Relaxed structures: Fm-3m Ir(111) on P21/m Nb2Se3(10-1)

11 cells of Ir(111) on 2 of Nb2Se3(10-1), with [2-31] along [010]; the film is strained by +3.1% and −4.6% in the plane and +0.4% along its normal. The learned potential PET-MAD placed the film on the substrate, for up to three pairs of terminations. DFT then relaxed up to 6 Å on each side of the interface, with the rest of the substrate held and the rest of the film rigid, and the same atoms of each slab alone.

The interface (Ir66Nb16Se24), relaxed in r2SCAN+rVV10:
106
Lattice="6.9056 0 0 0 9.9641 0 0 0 35.84" pbc="T T F"
Se 2.59 6.445 6.541
Se 6.043 6.445 6.541
Se 0.869 9.724 6.678
Se 4.322 9.724 6.678
Se 0.869 3.458 7.04
Se 4.322 3.458 7.04
Nb 2.596 1.621 7.508
Nb 6.049 1.621 7.508
Nb 2.592 8.319 8.252
Nb 6.045 8.319 8.252
Nb 0.862 5.904 8.383
Nb 4.315 5.904 8.383
Nb 0.866 2.658 9.553
Nb 4.319 2.658 9.553
Se 2.592 0.767 9.845
Se 6.045 0.767 9.845
Se 0.866 7.795 10.052
Se 4.319 7.795 10.052
Se 2.595 4.665 10.199
Se 6.047 4.665 10.199
Se 0.863 2.443 12.473
Se 4.323 2.623 12.466
Se 5.999 9.33 12.541
Se 2.625 9.363 12.553
Nb 2.381 4.472 13.142
Se 0.831 6.441 13.069
Nb 6.218 4.451 13.255
Se 4.324 6.231 13.345
Nb 2.768 1.314 14.223
Nb 5.903 1.28 14.228
Nb 0.857 8.783 14.267
Nb 4.32 8.812 14.377
Se 2.68 3.755 15.552
Nb 0.725 5.59 15.582
Se 6.113 3.51 15.669
Se 0.927 0.694 15.903
Se 2.541 7.494 15.953
Se 6.075 7.749 16.001
Nb 4.557 5.563 16.06
Se 4.298 0.667 16.183
Ir 2.372 4.804 17.961
Ir 1.103 0.33 18.321
Ir 6.777 5.713 18.262
Ir 1.81 7.575 18.316
Ir 5.507 1.251 18.412
Ir 2.981 2.175 18.442
Ir 0.483 3.058 18.418
Ir 4.869 3.943 18.355
Ir 4.273 6.593 18.425
Ir 6.154 8.406 18.363
Ir 3.646 9.403 18.42
Ir 1.391 5.992 20.447
Ir 0.087 1.51 20.542
Ir 0.742 8.735 20.521
Ir 2.61 0.588 20.576
Ir 4.487 2.421 20.597
Ir 1.986 3.318 20.572
Ir 6.389 4.235 20.572
Ir 3.879 5.103 20.578
Ir 5.771 6.921 20.574
Ir 3.245 7.851 20.565
Ir 5.137 9.635 20.567
Ir 4.117 0.889 22.787
Ir 1.607 1.79 22.772
Ir 6.002 2.709 22.774
Ir 3.484 3.617 22.785
Ir 0.987 4.519 22.763
Ir 5.382 5.42 22.772
Ir 2.863 6.328 22.753
Ir 0.361 7.221 22.758
Ir 4.748 8.145 22.77
Ir 2.226 9.048 22.781
Ir 6.628 9.955 22.762
Ir 1.217 0.281 24.99
Ir 5.611 1.187 24.99
Ir 3.1 2.093 24.99
Ir 0.589 2.998 24.99
Ir 4.984 3.904 24.99
Ir 2.472 4.81 24.99
Ir 6.867 5.716 24.99
Ir 4.356 6.622 24.99
Ir 1.845 7.527 24.99
Ir 6.239 8.433 24.99
Ir 3.728 9.339 24.99
Ir 2.717 0.579 27.191
Ir 0.206 1.485 27.191
Ir 4.6 2.391 27.191
Ir 2.089 3.296 27.191
Ir 6.484 4.202 27.191
Ir 3.972 5.108 27.191
Ir 1.461 6.014 27.191
Ir 5.856 6.92 27.191
Ir 3.345 7.826 27.191
Ir 0.834 8.732 27.191
Ir 5.228 9.637 27.191
Ir 4.218 0.875 29.363
Ir 1.707 1.781 29.363
Ir 6.101 2.686 29.363
Ir 3.59 3.592 29.363
Ir 1.079 4.498 29.363
Ir 5.473 5.404 29.363
Ir 2.962 6.31 29.363
Ir 0.451 7.216 29.363
Ir 4.846 8.121 29.363
Ir 2.334 9.027 29.363
Ir 6.729 9.933 29.363

The strained slab of Fm-3m Ir(111) alone (Ir66), relaxed in r2SCAN+rVV10:
66
Lattice="6.9056 0 0 0 9.9641 0 0 0 24" pbc="T T F"
Ir 1.24 0.328 6.518
Ir 5.635 1.234 6.518
Ir 3.124 2.14 6.518
Ir 0.612 3.046 6.518
Ir 5.007 3.951 6.518
Ir 2.496 4.857 6.518
Ir 6.89 5.763 6.518
Ir 4.379 6.669 6.518
Ir 1.868 7.575 6.518
Ir 6.263 8.48 6.518
Ir 3.751 9.386 6.518
Ir 2.741 0.622 8.686
Ir 0.229 1.528 8.686
Ir 4.624 2.434 8.686
Ir 2.113 3.34 8.686
Ir 6.507 4.245 8.686
Ir 3.996 5.151 8.686
Ir 1.485 6.057 8.686
Ir 5.88 6.963 8.686
Ir 3.369 7.869 8.686
Ir 0.857 8.775 8.686
Ir 5.252 9.68 8.686
Ir 6.755 0.022 10.901
Ir 4.244 0.927 10.901
Ir 1.733 1.833 10.901
Ir 6.127 2.739 10.901
Ir 3.616 3.645 10.901
Ir 1.105 4.551 10.901
Ir 5.499 5.457 10.901
Ir 2.988 6.362 10.901
Ir 0.477 7.268 10.901
Ir 4.872 8.174 10.901
Ir 2.36 9.08 10.901
Ir 1.335 0.31 13.119
Ir 5.729 1.216 13.119
Ir 3.218 2.122 13.119
Ir 0.707 3.028 13.119
Ir 5.101 3.934 13.119
Ir 2.59 4.84 13.119
Ir 0.079 5.745 13.119
Ir 4.474 6.651 13.119
Ir 1.962 7.557 13.119
Ir 6.357 8.463 13.119
Ir 3.846 9.369 13.119
Ir 2.835 0.609 15.32
Ir 0.324 1.514 15.32
Ir 4.718 2.42 15.32
Ir 2.207 3.326 15.32
Ir 6.601 4.232 15.32
Ir 4.09 5.138 15.32
Ir 1.579 6.043 15.32
Ir 5.974 6.949 15.32
Ir 3.462 7.855 15.32
Ir 0.951 8.761 15.32
Ir 5.346 9.667 15.32
Ir 4.336 0.904 17.492
Ir 1.824 1.81 17.492
Ir 6.219 2.716 17.492
Ir 3.708 3.622 17.492
Ir 1.197 4.527 17.492
Ir 5.591 5.433 17.492
Ir 3.08 6.339 17.492
Ir 0.569 7.245 17.492
Ir 4.963 8.151 17.492
Ir 2.452 9.057 17.492
Ir 6.847 9.962 17.492
